Relaxed surfaces of Tl3AsSe3 (R3m)

Miller indices refer to the conventional cell with roughly a = 9.9 Å, c = 7.1 Å. A slab's termination, or an adsorbate's site, needn't be the most stable one. Unless it was free, the lattice is the bulk crystal's, which may come from another functional.

A (11-20) slab with O added as an adsorbate (2 As, 1 O, 6 Se and 6 Tl atoms), relaxed in r2SCAN+rVV10 with the first 9 atoms held:
15
Lattice="6.189 0 0 2.725 6.5703 0 0 0 25.4273" pbc="T T F"
Tl 6.717 3.224 6.251
Se 3.556 4.011 7.145
As 3.891 2.411 8.861
Se 6.311 2.176 8.953
Tl 7.675 5.352 9.12
Se 3.453 3.746 10.827
Tl 1.893 0.129 10.897
Tl 6.35 3.414 12.03
Se 5.185 0.46 12.1
Tl 2.998 2.055 13.886
Se 4.682 5.489 13.992
As 8.493 5.692 14.004
Se 5.911 0.811 15.71
O 4.188 1.243 15.878
Tl 5.774 5.902 16.791

A (11-20) slab with O added as an adsorbate (2 As, 1 O, 6 Se and 6 Tl atoms), relaxed in r2SCAN+rVV10 with the first 9 atoms held:
15
Lattice="6.189 0 0 2.725 6.5703 0 0 0 25.4273" pbc="T T F"
Tl 6.717 3.224 6.251
Se 3.556 4.011 7.145
As 3.891 2.411 8.861
Se 6.311 2.176 8.953
Tl 7.675 5.352 9.12
Se 3.453 3.746 10.827
Tl 1.893 0.129 10.897
Tl 6.35 3.414 12.03
Se 5.185 0.46 12.1
Se 4.7 5.576 13.948
Tl 3.073 2.241 13.992
As 8.624 6.125 14.147
O 7.767 4.701 14.481
Se 5.485 1.099 15.815
Tl 6.348 5.014 16.46

A (11-20) slab with S added as an adsorbate (2 As, 1 S, 6 Se and 6 Tl atoms), relaxed in r2SCAN+rVV10 with the first 9 atoms held:
15
Lattice="6.189 0 0 2.725 6.5703 0 0 0 25.4273" pbc="T T F"
Tl 6.717 3.224 6.251
Se 3.556 4.011 7.145
As 3.891 2.411 8.861
Se 6.311 2.176 8.953
Tl 7.675 5.352 9.12
Se 3.453 3.746 10.827
Tl 1.893 0.129 10.897
Tl 6.35 3.414 12.03
Se 5.185 0.46 12.1
Tl 3.141 2.404 13.856
Se 4.738 5.729 14.052
As 8.694 6.386 14.229
S 7.597 4.708 15.035
Se 5.709 1.667 15.597
Tl 5.995 6.479 16.726

A (11-20) slab with S added as an adsorbate (2 As, 1 S, 6 Se and 6 Tl atoms), relaxed in r2SCAN+rVV10 with the first 9 atoms held:
15
Lattice="6.189 0 0 2.725 6.5703 0 0 0 25.4273" pbc="T T F"
Tl 6.717 3.224 6.251
Se 3.556 4.011 7.145
As 3.891 2.411 8.861
Se 6.311 2.176 8.953
Tl 7.675 5.352 9.12
Se 3.453 3.746 10.827
Tl 1.893 0.129 10.897
Tl 6.35 3.414 12.03
Se 5.185 0.46 12.1
Tl 3.23 2.259 13.857
As 8.499 5.643 13.924
Se 4.668 5.769 13.967
S 6.49 2.357 15.458
Se 5.245 0.589 15.823
Tl 1.973 0.392 16.793

A (11-20) slab with S added as an adsorbate (2 As, 1 S, 6 Se and 6 Tl atoms), relaxed in r2SCAN+rVV10 with the first 9 atoms held:
15
Lattice="6.189 0 0 2.725 6.5703 0 0 0 25.4273" pbc="T T F"
Tl 6.717 3.224 6.251
Se 3.556 4.011 7.145
As 3.891 2.411 8.861
Se 6.311 2.176 8.953
Tl 7.675 5.352 9.12
Se 3.453 3.746 10.827
Tl 1.893 0.129 10.897
Tl 6.35 3.414 12.03
Se 5.185 0.46 12.1
Tl 2.977 1.912 13.81
Se 4.639 5.4 14.004
As 8.458 5.677 14.006
Se 5.511 0.949 15.585
Tl 2.249 0.084 16.978
S 8.186 6.33 17.412

A (11-20) slab (2 As, 6 Se and 6 Tl atoms), relaxed in r2SCAN+rVV10 with the first 9 atoms held:
14
Lattice="6.189 0 0 2.725 6.5703 0 0 0 25.4273" pbc="T T F"
Tl 6.717 3.224 6.251
Se 3.556 4.011 7.145
As 3.891 2.411 8.861
Se 6.311 2.176 8.953
Tl 7.675 5.352 9.12
Se 3.453 3.746 10.827
Tl 1.893 0.129 10.897
Tl 6.35 3.414 12.03
Se 5.185 0.46 12.1
Tl 3.229 2.083 13.819
Se 4.571 5.453 13.98
As 8.349 5.712 14.079
Se 5.315 0.764 15.781
Tl 4.999 6.496 16.681

A (11-20) slab (2 As, 6 Se and 6 Tl atoms), relaxed in HSE06+D4 with the first 9 atoms held:
14
Lattice="6.189 0 0 2.725 6.5703 0 0 0 25.4273" pbc="T T F"
Tl 6.717 3.224 6.251
Se 3.556 4.011 7.145
As 3.891 2.411 8.861
Se 6.311 2.176 8.953
Tl 7.675 5.352 9.12
Se 3.453 3.746 10.827
Tl 1.893 0.129 10.897
Tl 6.35 3.414 12.03
Se 5.185 0.46 12.1
Tl 3.244 2.145 13.983
Se 4.458 5.409 14.138
As 8.274 5.758 14.113
Se 5.274 0.797 15.835
Tl 4.941 6.239 16.881

A (11-20) slab with S added as an adsorbate (2 As, 1 S, 6 Se and 6 Tl atoms), relaxed in HSE06+D4 with the first 9 atoms held:
15
Lattice="6.189 0 0 2.725 6.5703 0 0 0 25.4273" pbc="T T F"
Tl 6.717 3.224 6.251
Se 3.556 4.011 7.145
As 3.891 2.411 8.861
Se 6.311 2.176 8.953
Tl 7.675 5.352 9.12
Se 3.453 3.746 10.827
Tl 1.893 0.129 10.897
Tl 6.35 3.414 12.03
Se 5.185 0.46 12.1
Tl 3.147 2.346 14.044
Se 4.667 5.695 14.21
As 8.632 6.357 14.251
S 7.497 4.689 15.012
Se 5.633 1.553 15.726
Tl 5.973 6.265 16.895
